Relaxed structures: OsRe on amorphous HfO2

The learned potential PET-MAD made the oxide and the electrode by melting and quenching. DFT then relaxed the atoms toward forces of 0.1 eV/Å.

A periodic stack of oxide and electrode (Hf42O84Os42Re42), relaxed in r2SCAN:
210
Lattice="10.5 0 0 0 10.5 0 0 0 27.0491" pbc="T T T"
Hf 6.216 3.786 0.022
Hf 2.483 4.541 0.018
O 8.116 5.005 0.24
Hf 4.698 9.947 0.168
Hf 1.37 1.043 0.544
Hf 7.919 0.904 0.767
O 9.858 1.763 0.82
Hf 0.032 8.325 0.809
O 6.058 1.966 1.052
O 8.902 9.628 1.239
O 7.059 7.089 1.388
O 1.148 9.827 1.593
O 10.104 4.325 1.73
O 6.38 10.024 1.736
O 1.601 7.354 1.87
O 6.308 4.403 2.002
O 2.425 4.725 1.955
O 9.591 6.956 2.043
O 3.803 9.467 2.026
Hf 8.078 5.456 2.291
O 1.33 1.994 2.429
O 8.098 2.161 2.626
Hf 7.814 8.528 2.632
Hf 0.786 5.793 2.865
O 4.248 1.52 3.037
Hf 9.979 2.77 3.046
Hf 6.005 2.696 3.109
Hf 2.12 8.835 3.282
Hf 5.097 10.156 3.479
Hf 2.722 2.83 3.631
O 9.245 4.718 3.864
O 7.576 6.606 3.879
O 9.117 9.104 4.021
O 1.196 4.159 4.101
O 6.572 8.988 4.147
O 4.454 3.791 4.177
O 1.04 7.181 4.357
O 1.278 10.169 4.392
O 6.366 1.172 4.503
O 3.856 8.9 4.56
O 6.952 3.806 4.825
O 9.894 2.37 5.056
O 2.042 2.04 5.309
Hf 8.237 5.499 5.459
Hf 8.05 9.09 5.651
O 5.351 6.272 5.848
Hf 0.354 0.643 5.867
Hf 7.397 2.138 5.958
O 8.634 0.493 6.108
Hf 4.848 4.365 6.064
Hf 0.985 3.646 6.187
O 8.722 7.299 6.242
O 2.848 4.568 6.327
O 10.241 5.299 6.291
Hf 4.452 7.936 6.333
Hf 0.435 7.278 6.384
O 2.457 7.599 6.44
O 6.023 9.253 6.523
O 10.36 9.247 6.568
O 5.576 2.515 6.774
O 7.567 4.508 7.226
Os 8.448 0.702 8.38
Os 0.239 2.129 8.385
Os 2.716 4.715 8.407
Os 6.622 9.453 8.358
Os 2.418 7.653 8.473
Re 0.146 9.595 8.594
Os 2.594 10.254 8.638
Os 2.973 2.166 8.718
Re 8.48 3.277 8.721
Re 5.578 2.426 8.777
Os 0.043 4.878 8.841
Re 6.41 4.882 8.93
Os 4.404 6.354 9.372
Os 10.469 7.32 9.491
Os 6.625 7.526 9.643
Os 4.492 9.17 9.856
Re 6.516 0.524 10.342
Os 8.684 9.157 10.306
Re 1.241 0.756 10.437
Re 1.484 3.465 10.352
Os 8.479 5.955 10.416
Re 4.147 3.92 10.51
Re 2.141 6.005 10.571
Re 4.041 1.179 10.721
Re 9.132 1.246 10.835
Os 6.989 3.273 10.852
Os 1.793 8.616 10.926
Os 9.599 3.767 11.042
Re 5.971 5.624 11.534
Re 4.16 7.485 11.738
Os 10.114 7.318 12.043
Re 7.516 7.719 12.268
Os 10.335 9.951 12.282
Re 5.146 9.727 12.399
Os 2.938 2.63 12.599
Re 2.377 0.002 12.749
Os 7.667 0.013 12.678
Re 5.737 1.791 12.652
Os 0.458 2.093 12.687
Os 0.918 4.803 12.696
Re 3.578 5.22 12.918
Re 8.564 5.293 12.994
Os 8.262 2.596 13.072
Re 1.982 7.256 13.215
Os 6.031 4.114 13.622
Os 5.619 6.851 13.794
Os 9.043 8.795 14.236
Os 4.144 0.743 14.432
Re 3.84 8.597 14.512
Re 9.537 0.876 14.592
Os 10.326 6.454 14.591
Re 10.037 3.7 14.731
Os 6.54 9.144 14.676
Os 1.009 9.559 14.729
Re 3.991 3.321 14.875
Os 6.87 1.392 15.041
Re 1.646 1.76 15.122
Re 1.909 4.806 15.235
Re 7.741 6.838 15.282
Re 7.565 4.119 15.523
Re 4.412 5.773 15.706
Re 2.1 7.452 15.954
Os 10.059 8.071 16.57
Re 8.264 10.052 16.617
Re 2.811 10.183 16.579
Os 5.373 10.196 16.612
Re 8.805 2.268 16.745
Os 4.186 1.923 16.875
Re 9.319 5.377 16.882
Re 5.611 7.677 16.894
Re 0.33 0.406 16.984
Re 0.668 3.314 17.14
Re 3.364 4.3 17.528
Os 6.618 5.351 17.498
Os 1.197 5.823 17.747
Re 6.617 1.611 17.774
Os 7.968 7.732 17.867
Os 3.497 6.911 18.019
Re 2.117 1.758 18.227
Re 1.477 8.579 18.277
Re 4.145 9.229 18.672
Os 6.712 9.703 18.737
Os 5.332 3.481 18.777
Os 10.147 7.177 19.163
O 6.669 4.96 19.638
O 2.251 1.74 20.234
Hf 6.861 6.93 20.363
Hf 1.761 10.232 20.433
O 4.88 2.769 20.758
O 9.521 3.926 20.759
O 8.72 7.687 20.75
O 6.733 9.774 20.78
O 3.979 10.106 20.78
O 7.473 1.778 20.959
O 0.348 6.448 21.041
O 5.03 7.285 21.009
Hf 7.669 3.776 21.055
O 10.312 10.129 21.116
Hf 5.601 0.951 21.421
O 1.903 8.61 21.605
Hf 8.451 0.098 21.731
Hf 0.595 4.622 21.705
O 2.678 4.636 21.736
Hf 3.083 2.661 21.901
Hf 10.322 8.204 21.907
O 7.284 5.685 21.969
Hf 3.898 8.418 22.052
O 1.053 2.668 22.404
O 4.39 1.535 22.983
O 8.453 9.055 23.014
O 7.646 3.473 23.071
O 6.865 0.632 23.162
O 9.399 1.086 23.273
O 2.021 0.185 23.514
O 0.787 5.384 23.566
O 4.851 5.695 23.552
O 5.088 8.947 23.565
Hf 2.895 5.303 23.747
O 2.993 7.499 23.721
O 0.354 8.105 23.838
Hf 6.823 5.216 23.86
Hf 0.625 1.574 24.043
O 2.951 3.291 24.126
O 6.805 7.315 24.424
Hf 6.922 9.452 24.442
Hf 7.926 2.01 24.539
O 9.811 2.858 24.946
O 8.579 5.586 24.87
Hf 1.854 9.129 24.852
O 6.047 3.097 24.957
Hf 4.314 2.019 25.149
Hf 10.346 6.563 25.098
Hf 4.702 7.311 25.066
O 5.428 0.401 25.511
O 7.968 0.248 25.723
O 3.174 5.87 25.687
O 0.78 0.203 25.782
O 5.854 5.612 26.002
O 3.543 8.788 26.002
O 1.098 7.861 26.23
O 9.154 7.782 26.29
O 6.024 8.502 26.332
O 0.538 5.27 26.457
Hf 7.429 6.849 26.486
O 7.905 2.671 26.555
O 1.365 2.921 26.709
O 4.18 3.463 26.737
O 3.288 0.921 26.804
Hf 9.779 3.638 26.824

A periodic stack of oxide and electrode (Hf42O84Os42Re42), relaxed in r2SCAN:
210
Lattice="10.5 0 0 0 10.5 0 0 0 26.9746" pbc="T T T"
O 9.669 0.208 0.121
O 6.809 0.789 0.087
O 6.16 4.883 0.09
Hf 2.955 1.769 0.21
O 4.063 3.501 0.192
O 1.438 5.928 0.19
Hf 6.269 2.796 0.737
O 8.261 3.396 0.726
O 4.167 8.521 0.965
Hf 5.358 10.199 0.976
Hf 5.672 6.811 1.075
O 9.745 5.368 1.157
O 3.784 6.088 1.221
O 1.531 8.399 1.155
O 6.892 8.833 1.192
O 9.496 8.21 1.303
O 2.332 0.281 1.612
Hf 10.348 3.485 1.559
O 4.705 1.601 1.669
O 2.016 2.917 1.722
Hf 0.117 9.928 1.697
O 7.464 6.099 1.907
Hf 0.463 6.749 2.011
Hf 3.548 4.38 2.235
O 5.557 4.127 2.295
O 10.403 1.517 2.383
O 7.028 2.057 2.679
Hf 7.912 8.051 2.82
Hf 3.164 8.998 2.944
O 0.921 4.76 3.001
O 5.167 10.024 2.968
O 8.891 10.008 2.963
O 5.72 7.418 3.096
Hf 2.017 1.467 3.333
O 2.08 7.223 3.277
Hf 7.211 4.471 3.441
O 9.088 3.483 3.605
O 9.577 7.119 3.624
O 1.127 9.81 3.609
Hf 8.643 1.363 3.708
Hf 5.263 1.456 3.829
O 3.549 2.829 3.791
O 3.829 5.351 3.971
O 3.353 0.275 4.286
O 7.302 6.015 4.678
O 0.91 2.07 4.817
O 6.015 3.583 4.759
O 3.781 8.237 4.845
O 7.473 8.554 4.762
O 6.965 0.895 4.872
Hf 0.474 3.963 4.865
Hf 2.586 6.623 5.16
Hf 5.719 7.479 5.157
Hf 0.416 9.489 5.519
O 9.412 0.679 5.603
Hf 4.223 3.932 5.569
O 0.794 7.529 5.62
O 2.15 4.658 5.671
Hf 8.941 6.97 5.663
O 9.74 5.155 5.825
O 4.512 1.861 5.91
O 4.632 5.97 6.177
O 5.556 9.383 6.348
Hf 7.575 10.094 6.298
O 9.249 8.828 6.431
Hf 3.829 0.114 6.536
O 1.851 10.058 6.66
O 7.294 7.136 6.973
Re 9.806 1.843 7.315
Re 9.847 4.468 7.677
Os 4.746 5.574 8.231
Os 7.419 5.485 8.387
Os 8.12 3.008 8.629
Os 1.154 3.054 8.65
Re 5.419 9.56 8.619
Os 1.628 5.808 8.69
Re 7.821 8.171 8.665
Os 1.851 9.482 8.714
Re 5.576 1.569 8.926
Re 3.45 7.612 8.883
Re 8.063 0.159 9.037
Os 3.459 3.723 9.231
Re 3.112 1.104 9.299
Re 9.809 6.454 9.556
Re 10.182 1.342 9.754
Re 5.932 3.89 9.775
Re 10.033 9.024 9.776
Re 5.772 7.454 10.021
Os 9.873 3.76 10.461
Re 3.768 9.411 10.726
Re 1.603 7.634 10.761
Os 7.815 5.351 10.93
Re 7.664 2.096 11.006
Os 1.816 4.974 11.005
Re 6.342 10.15 10.958
Re 4.381 5.569 11.07
Re 4.51 1.74 11.337
Os 1.662 2.463 11.306
Re 1.324 10.28 11.299
Re 8.053 7.827 11.368
Re 8.991 10.286 11.775
Re 10.168 6.047 12.188
Os 6.007 3.809 12.314
Os 5.149 7.824 12.514
Re 10.214 1.729 12.799
Re 3.388 3.706 12.772
Os 8.686 3.901 12.89
Re 0.042 8.457 12.871
Os 2.588 6.358 13.004
Os 2.752 8.919 13.121
Os 4.835 10.454 13.157
Re 2.366 1.14 13.421
Re 7.441 6.197 13.427
Os 7.174 9.245 13.401
Os 7.27 1.49 13.471
Os 0.884 4.081 13.53
Re 5.001 5.682 13.78
Os 4.714 2.217 14.377
Re 9.171 10.465 14.625
Re 6.828 3.734 14.824
Re 8.867 7.821 14.919
Re 0.939 6.434 14.986
Os 9.272 2.622 15.114
Os 3.04 4.732 15.201
Re 9.164 5.272 15.244
Re 1.206 9.152 15.197
Re 6.176 7.779 15.338
Re 0.888 1.349 15.411
Os 6.072 0.02 15.502
Re 3.435 7.332 15.6
Os 3.452 0.151 15.773
Os 0.792 3.983 16.217
Os 5.592 5.411 16.379
Os 3.009 2.506 16.63
Re 7.854 1.409 16.746
Re 5.62 2.592 16.75
Os 7.702 9.206 16.984
Os 10.155 10.201 17.026
Os 7.909 4.069 17.144
Re 10.29 7.57 17.071
Os 4.846 8.986 17.103
Os 7.755 6.639 17.309
Os 1.946 6.145 17.451
Re 2.106 8.792 17.454
Os 10.094 2.196 17.707
Os 10.007 5.255 18.035
Os 1.784 0.871 18.075
Os 3.991 4.244 18.1
Os 4.303 6.781 18.154
Os 1.622 3.731 18.619
Os 6.168 5.084 18.817
Os 6.458 7.918 18.845
O 10.074 5.921 20.008
O 2.412 0.661 20.083
O 7.401 4.173 20.208
Hf 8.105 6.023 20.642
O 7.298 7.929 20.626
Hf 0.943 1.978 20.723
O 1.519 3.914 20.875
O 5.245 9.964 20.903
O 9.64 1.795 21.338
Hf 3.826 0.635 21.536
O 4.276 2.669 21.481
Hf 5.876 3.968 21.58
Hf 0.759 5.749 21.67
O 2.788 5.937 22.141
Hf 6.609 9.139 22.096
O 8.645 9.841 22.13
O 6.865 5.595 22.281
O 9.334 5.661 22.339
O 2.718 9.544 22.467
O 2.032 1.791 22.563
O 7.294 2.985 22.625
O 0.757 7.621 22.683
Hf 8.48 1.283 22.844
Hf 2.845 3.742 22.808
O 6.557 0.474 23.016
Hf 2.915 7.647 23.249
O 5.035 7.989 23.157
O 0.947 4.514 23.341
O 4.719 4.402 23.358
O 7.795 7.92 23.476
Hf 9.737 8.745 23.466
Hf 8.332 4.524 23.613
O 4.171 0.871 23.737
O 0.175 0.113 23.906
Hf 2.353 0.139 24.181
O 9.326 2.716 24.158
Hf 6.297 7.274 24.621
O 6.906 5.25 24.818
O 2.232 6.437 24.842
O 8.259 0.463 24.924
Hf 5.9 0.743 24.943
O 2.817 3.702 24.927
O 2.673 8.848 25.057
O 9.502 5.221 25.258
Hf 4.841 4.415 25.409
Hf 1.048 4.837 25.366
O 9.589 8.482 25.384
Hf 10.091 1.403 25.502
O 5.972 2.711 25.535
O 6.262 9.244 25.471
O 1.62 1.105 25.818
O 4.675 6.612 25.824
O 4.252 0.501 26.316
O 7.378 7.207 26.441
Hf 8.165 9.313 26.461
O 0.319 3.16 26.576
Hf 2.776 7.379 26.645
Hf 8.17 5.364 26.841

A periodic stack of oxide and electrode (Hf42O84Os42Re42), relaxed in r2SCAN:
210
Lattice="10.5 0 0 0 10.5 0 0 0 26.7893" pbc="T T T"
Hf 9.276 9.426 0.018
O 2.711 8.011 0.331
Hf 4.927 5.591 0.498
Hf 1.095 1.086 0.66
Hf 7.929 3.781 0.724
O 9.271 0.901 0.766
O 7.353 9.27 0.822
O 9.251 7.486 0.901
O 6.997 5.547 0.958
Hf 3.845 2.761 1.073
O 5.458 1.21 1.195
O 0.477 9.573 1.314
Hf 0.893 7.49 1.447
O 2.751 0.292 1.541
O 1.755 3.114 1.533
O 5.23 7.39 1.483
Hf 3.905 9.195 1.599
Hf 7.279 7.452 1.756
O 9.554 3.514 2.124
O 4.383 4.541 2.163
O 7.278 2.696 2.453
Hf 8.976 1.444 2.657
O 0.545 1.308 2.795
O 0.935 6.046 2.882
O 2.442 8.257 2.929
O 4.006 2.247 3.086
O 7.581 0.181 3.237
Hf 5.831 1.303 3.242
O 10.288 8.286 3.295
O 4.731 9.932 3.347
O 7.855 5.889 3.528
O 7.002 8.222 3.539
Hf 0.654 3.526 3.578
Hf 0.942 9.964 3.601
Hf 4.237 3.982 4.154
Hf 2.57 6.64 4.248
O 2.329 4.556 4.284
O 9.161 2.395 4.428
Hf 9.783 6.734 4.432
Hf 7.947 3.992 4.462
O 4.675 5.992 4.454
O 6.047 3.076 4.581
O 9.918 4.725 4.687
O 9.784 10.437 4.741
Hf 6.503 6.829 5.013
Hf 7.757 9.622 5.042
O 2.341 10.486 4.981
O 6.09 0.574 5.221
Hf 4.308 9.651 5.316
O 0.935 2.435 5.355
O 1.001 7.021 5.481
O 8.487 7.748 5.54
O 3.329 7.95 5.615
O 6.005 8.581 5.837
O 3.868 2.875 5.889
O 7.253 5.211 5.939
Hf 9.578 1.571 6.286
O 7.803 2.802 6.449
Hf 2.326 1.571 6.511
Hf 5.649 2.116 6.577
O 4.178 0.558 6.775
O 8.248 0.074 6.871
O 0.619 0.514 7.293
Os 1.805 7.551 7.269
Os 7.146 4.288 7.821
Os 3.991 8.057 8.371
Re 4.79 4.601 8.57
Os 2.49 5.694 8.735
Os 3.742 0.222 8.772
Re 8.058 0.16 8.868
Os 0.126 1.823 8.904
Re 6.115 6.897 8.853
Re 1.142 9.643 8.856
Re 0.339 4.296 8.969
Os 8.579 6.072 9.004
Os 2.673 2.82 9.089
Os 0.23 7.188 9.111
Re 5.68 2.234 9.514
Re 6.063 9.541 9.745
Re 8.339 2.712 9.753
Re 8.761 8.581 10.083
Re 6.6 4.618 10.369
Os 3.182 8.94 10.535
Os 1.929 0.824 10.64
Re 4.321 6.627 10.586
Re 9.778 0.32 10.975
Os 3.604 4.185 10.996
Re 9.408 4.995 11.022
Os 1.431 5.935 11.114
Re 4.481 0.64 11.205
Re 1.009 3.242 11.171
Os 0.846 8.538 11.232
Os 7.014 7.088 11.279
Os 7.193 0.976 11.421
Re 5.694 3.032 12.211
Re 5.251 8.765 12.214
Os 8.847 2.753 12.251
Re 7.906 9.333 12.517
Os 9.384 7.087 12.69
Re 3.085 2.261 12.79
Os 7.491 5.01 12.896
Re 2.798 7.459 12.887
Os 4.931 5.646 12.955
Os 2.726 10.128 13.032
Re 0.486 1.57 13.184
Re 2.401 4.798 13.346
Os 10.387 4.594 13.446
Re 0.128 9.546 13.431
Re 5.585 0.699 13.665
Os 6.925 7.417 13.96
Os 8.592 0.703 14.118
Re 7.016 2.867 14.504
Re 4.374 3.449 14.63
Re 4.6 8.853 14.619
Os 0.831 6.714 14.685
Os 8.786 5.864 14.976
Os 1.631 3.071 15.191
Os 3.522 6.29 15.185
Re 9.279 8.471 15.215
Re 2.961 0.861 15.283
Re 6.183 5.242 15.289
Re 2.114 8.852 15.322
Re 9.512 3.215 15.486
Re 6.903 9.593 15.684
Re 0.258 0.821 15.797
Re 5.479 1.29 16.202
Re 7.981 1.406 16.544
Os 5.678 7.37 16.462
Os 1.642 5.42 16.936
Re 3.349 3.281 17.032
Re 5.947 3.602 17.091
Re 0.422 7.772 17.109
Re 4.319 9.611 17.128
Os 9.463 5.681 17.228
Re 3.108 7.462 17.506
Os 0.468 3.256 17.599
Os 1.799 10.052 17.614
Os 9.476 10.054 17.647
Os 7.941 7.968 17.666
Os 8.439 3.469 18.022
Os 4.271 5.373 18.141
Os 7.06 5.659 18.154
Os 6.74 10.253 18.222
Re 3.78 1.264 18.307
Os 0.514 1.219 18.858
Os 5.693 8.082 18.87
Os 8.459 1.387 19.19
Hf 1.826 5.023 20.025
O 3.825 5.114 20.101
O 4.221 1.689 20.169
Hf 1.009 8.863 20.345
O 0.778 6.75 20.388
O 9.416 8.702 20.558
Hf 5.728 5.603 20.672
O 0.626 0.411 20.804
O 1.57 3.116 20.813
O 5.267 7.701 20.811
O 8.183 1.51 21.144
O 6.384 3.681 21.087
Hf 2.47 1.236 21.197
O 2.809 9.546 21.199
Hf 6.032 1.668 21.306
O 9.846 4.637 21.516
O 6.492 10.166 21.686
O 7.564 5.935 21.819
Hf 9.585 6.799 21.806
Hf 8.575 9.914 21.899
Hf 4.714 9.262 21.972
O 2.149 5.171 22.171
Hf 8.046 3.904 22.353
O 0.502 8.339 22.389
O 4.28 0.864 22.471
Hf 0.789 3.693 22.738
O 4.967 5.842 22.707
O 8.074 8.174 22.784
O 1.832 1.873 23.08
O 6.853 2.26 23.133
O 9.802 0.082 23.378
O 9.523 2.931 23.517
Hf 6.661 6.83 23.637
O 9.78 6.074 23.656
O 5.194 8.433 23.699
Hf 3.283 5.435 23.817
O 7.136 4.721 24.035
O 4.154 3.433 24.115
Hf 0.821 9.274 24.089
O 2.405 7.249 24.227
Hf 3.383 1.461 24.386
O 2.769 9.921 24.433
O 1.569 4.341 24.525
Hf 6.052 3.157 24.755
Hf 9.382 1.5 24.981
O 5.293 1.212 25.06
Hf 3.749 8.228 25.299
O 4.722 6.384 25.357
O 7.567 7.1 25.378
O 10.273 8.25 25.403
O 8.095 10.382 25.389
Hf 9.407 6.39 25.562
O 0.349 0.122 25.692
O 7.662 2.367 25.97
O 0.23 2.499 26.122
O 2.789 1.851 26.27
O 9.316 4.574 26.367
Hf 6.386 0.258 26.456
Hf 1.208 4.215 26.535
O 4.842 9.475 26.546
O 3.207 4.568 26.715
O 5.635 3.668 26.762
O 0.763 6.138 26.751

A periodic stack of oxide and electrode (Hf42O84Os42Re42), relaxed in r2SCAN:
210
Lattice="10.5 0 0 0 10.5 0 0 0 26.7841" pbc="T T T"
Hf 8.197 9.291 0.189
O 1.833 0.106 0.388
Hf 5.507 6.482 0.495
O 9.735 7.99 0.526
O 4.378 10.334 0.748
O 1.847 2.689 0.997
O 1.631 5.273 1.038
O 6.931 0.449 1.07
O 1.678 7.805 1.153
O 6.704 8.211 1.152
O 4.447 2.344 1.421
O 7.07 5.418 1.367
O 9.923 2.129 1.48
O 9.55 4.861 1.465
O 4.129 7.797 1.537
O 4.321 5.2 1.781
O 9.214 9.992 1.913
Hf 2.789 0.949 2.009
Hf 0.522 3.742 2.29
Hf 5.689 9.514 2.367
Hf 8.355 1.269 2.513
O 7.201 2.961 2.523
Hf 2.816 6.465 2.477
Hf 0.037 8.515 2.472
Hf 5.332 3.678 2.76
O 1.419 10.047 2.854
Hf 8.125 5.399 3.237
O 4.13 0.044 3.307
O 9.109 7.157 3.304
O 1.709 1.955 3.47
O 7.039 0.051 3.63
O 1.895 4.638 3.639
O 1.297 7.247 3.628
O 6.136 5.218 3.749
O 9.585 4.108 3.983
O 5.466 8.36 3.98
O 4.368 2.999 4.339
O 9.236 1.318 4.407
O 3.645 6.422 4.371
O 10.025 9.247 4.475
Hf 0.859 0.219 4.691
Hf 2.381 3.107 5.034
O 7.615 6.382 5.184
Hf 4.388 9.687 5.212
Hf 5.515 6.482 5.319
Hf 1.737 6.211 5.358
Hf 9.008 7.773 5.42
Hf 7.628 0.521 5.545
O 2.464 9.954 5.53
O 5.562 0.677 5.809
O 0.84 1.941 5.794
O 7.472 2.658 5.791
Hf 9.696 3.116 5.872
O 1.084 4.403 6.067
O 0.137 7.04 6.263
O 7.798 9.153 6.263
Hf 5.391 2.716 6.431
O 5.42 4.763 6.413
O 5.055 8.201 6.433
O 3.361 2.758 6.71
O 2.929 6.42 6.903
Os 7.822 2.334 7.871
Os 0.743 4.375 8.186
Os 9.718 0.802 8.308
Os 10.08 6.858 8.312
Os 5.466 7.638 8.288
Re 7.881 9.014 8.347
Os 8.863 4.499 8.403
Re 5.621 5.119 8.429
Os 3.19 3.249 8.686
Re 3.005 5.832 8.686
Re 0.497 9.312 8.891
Os 5.479 2.221 9.104
Re 7.592 6.564 9.176
Os 1.445 1.562 9.316
Re 4.739 10.37 9.694
Re 7.525 0.524 9.809
Os 3.631 8.091 9.85
Re 10.02 2.935 10.202
Re 7.309 3.511 10.246
Os 1.245 7.196 10.383
Os 9.247 8.188 10.425
Re 1.679 4.487 10.635
Re 6.353 8.629 10.574
Re 4.498 4.307 10.67
Re 2.063 9.929 10.735
Re 9.618 5.558 10.822
Re 9.987 0.238 10.943
Re 3.691 1.823 11.039
Os 6.436 5.846 11.307
Re 3.604 6.448 11.742
Os 5.924 0.656 11.925
Os 1.353 1.717 11.977
Re 8.305 1.987 12.044
Re 4.1 9.364 12.218
Os 8.074 9.617 12.355
Re 0.269 8.629 12.531
Re 5.689 3.183 12.638
Os 0.01 3.761 12.741
Os 1.089 6.156 12.765
Os 8.595 7.022 12.791
Re 2.97 3.834 12.968
Re 7.956 4.489 12.981
Re 5.924 7.575 13.085
Os 1.917 10.197 13.637
Re 3.976 1.239 13.694
Re 9.926 0.605 13.767
Re 4.771 5.439 14.087
Os 3.065 7.636 14.071
Re 7.181 1.436 14.283
Re 5.827 9.835 14.283
Os 1.41 2.266 14.576
Os 9.784 5.49 14.612
Re 8.929 8.991 14.716
Re 9.195 2.923 14.841
Re 7.301 6.222 14.886
Os 2.163 5.278 15.031
Os 0.719 7.659 15.173
Re 6.473 3.708 15.287
Os 3.847 3.24 15.369
Re 3.492 9.743 15.652
Re 5.339 7.716 15.811
Os 0.667 10.141 16.012
Re 5.237 1.18 16.277
Re 7.185 9.772 16.426
Os 9.039 0.915 16.496
Os 4.524 5.322 16.701
Re 2.846 7.378 16.685
Os 8.567 4.619 16.834
Os 8.661 7.465 16.811
Re 2.515 1.487 16.869
Re 0.308 3.085 16.898
Os 0.469 5.714 16.921
Os 2.449 4.157 17.445
Os 6.648 5.982 17.622
Re 6.306 3.213 17.803
Os 0.425 8.047 17.828
Os 5.006 9.442 17.859
Os 2.505 9.697 18.037
Os 0.387 0.89 18.261
Os 7.096 0.895 18.417
Os 8.846 2.817 18.494
Os 6.964 8.248 18.553
Re 4.384 1.334 18.687
Os 4.159 3.748 19.07
O 0.097 7.404 19.861
O 2.804 8.902 20.172
Hf 6.3 5.859 20.265
Hf 0.844 9.259 20.34
O 0.72 1.039 20.454
O 8.978 3.068 20.467
O 6.654 8.192 20.542
O 4.265 0.531 20.608
O 7.392 0.816 20.681
O 3.063 3.891 20.822
O 9.401 9.704 20.941
Hf 2.59 1.84 21.049
O 6.25 3.874 20.992
O 8.246 5.782 20.956
O 4.529 6.672 20.961
Hf 4.584 8.865 21.055
Hf 9.344 1.238 21.317
Hf 5.728 1.767 21.469
Hf 10.134 6.629 21.653
Hf 3.171 5.492 21.908
Hf 7.707 9.233 22.002
Hf 8.007 4.055 22.09
O 0.957 8.177 22.217
O 1.187 5.435 22.32
O 2.28 0.215 22.404
O 5.792 10.154 22.404
O 4.073 2.068 22.605
O 1.568 2.723 22.745
O 8.965 7.799 22.821
O 3.781 8.403 22.943
O 9.352 2.629 22.973
O 8.463 0.306 23.088
O 6.467 7.864 23.14
O 9.364 5.23 23.207
O 6.714 2.624 23.272
O 6.768 5.214 23.295
O 4.005 4.79 23.455
Hf 1.979 9.135 23.617
Hf 0.402 3.944 23.823
Hf 2.759 1.5 24.07
Hf 7.871 6.714 24.178
Hf 5.45 9.128 24.331
Hf 8.103 1.641 24.544
Hf 5.532 4.206 24.572
O 1.045 0.317 24.66
O 3.57 10.135 24.884
O 6.336 0.387 25.116
O 1.564 2.7 25.276
O 1.394 5.145 25.262
O 7.487 8.388 25.324
O 4.154 2.535 25.402
O 1.687 7.995 25.367
O 9.475 3.101 25.478
O 6.743 5.621 25.692
O 9.289 5.979 25.7
O 4.708 7.916 25.826
O 9.085 0.451 25.98
O 6.851 2.948 26.032
O 4.367 5.091 26.077
Hf 0.403 1.333 26.374
Hf 2.696 4.032 26.428
Hf 0.6 6.67 26.483
Hf 5.501 1.433 26.665
Hf 8.281 4.521 26.685
Hf 3.106 8.887 26.731
